Relaxed crystal structures

DyNbO4 (C2/c), relaxed in r2SCAN:
{"group": "C2/c", "cell": {"a": 7.077, "b": 10.976, "c": 5.091, "beta": 131.82}, "sites": [["Dy", "4e", 0, 0.1285, 0.25], ["Nb", "4e", 0, 0.608, 0.25], ["O", "8f", 0.161, 0.2895, 0.6623], ["O", "8f", 0.247, 0.4676, 0.2026]]}

Dy6WO12 (R-3), relaxed in r2SCAN:
{"group": "R-3", "cell": {"a": 9.752, "c": 9.314}, "sites": [["W", "3a", 0, 0, 0], ["Dy", "18f", 0.1205, 0.4119, 0.0234], ["O", "18f", 0.1826, 0.0372, 0.1123], ["O", "18f", 0.143, 0.4437, 0.2665]]}
